Orthorhombic V2CrRh5 from first principles

This crystal was modelled from Cr3Rh5 (Amm2; itself a constructed crystal) by replacing 66.7% of the Cr by V in an ordered pattern, then rearranging the Cr and V atoms into a pattern of space group Imm2.

Structure relaxed by r2SCAN in our DFT code. Relaxed separately: PBEsol (our DFT code) and the machine-learned potential PET-OMat-S.

Computing times, on virtual CPUs of a shared AMD EPYC server
Method | k-points | One run
r2SCAN (our DFT code) | 7×7×7 | 3 min on 8 CPUs
r2SCAN (VASP) | 7×7×7 | not given
PBEsol (our DFT code) | 7×7×7 | 1.7 min on 8 CPUs
r2SCAN+rVV10 (our DFT code) | 7×7×7 | 2.8 min on 4 CPUs
PET-OMat-S | n/a | under 1 s on 1 CPU
One run is the wall time to compute the 16-atom cell from scratch, at fixed geometry with those k-points, plus any analysis of its bands, orbitals and charges, which differs between methods.

r2SCAN tends to overstate a metal's moments. The density of states is a broadened average over interpolated bands, and can be 20% or more from the value at the Fermi level itself. The spins were started parallel, and another order may lie lower.

data_V2CrRh5
_symmetry_space_group_name_H-M 'Imm2'
_symmetry_Int_Tables_number 44
_cell_length_a 5.416
_cell_length_b 8.587
_cell_length_c 9.273
_cell_angle_alpha 90
_cell_angle_beta 90
_cell_angle_gamma 90
loop_
_atom_site_label
_atom_site_fract_x
_atom_site_fract_y
_atom_site_fract_z
Cr1 0 0 0.0098
V1 0 0.5 0.009
Cr2 0 0 0.5033
V2 0.5 0 0.0016
V3 0 0.2514 0.8298
Rh1 0 0.2525 0.3355
Rh2 0.2497 0 0.259
Rh3 0.2476 0 0.7579
Rh4 0.2518 0.2499 0.0808

Formation energy (eV/atom): PBEsol gives −0.302, PET-OMat-S gives −0.297
Spin moment per atom (μB): PBEsol gives 0.04
Volume per atom (Å³): PBEsol gives 13.04, PET-OMat-S gives 13.59
Bulk modulus (GPa): PET-OMat-S gives 209
Density of states within 0.4 eV of E_F (states/eV per atom): PBEsol gives 0.94

The hybrid HSE06 in our DFT code has no result, as its electronic state failed the program's own checks.

At 0 K, PET-OMat-S finds no imaginary vibration in a supercell of 32 atoms. In r2SCAN another ordering, of space group Amm2, lies 33 meV/atom lower.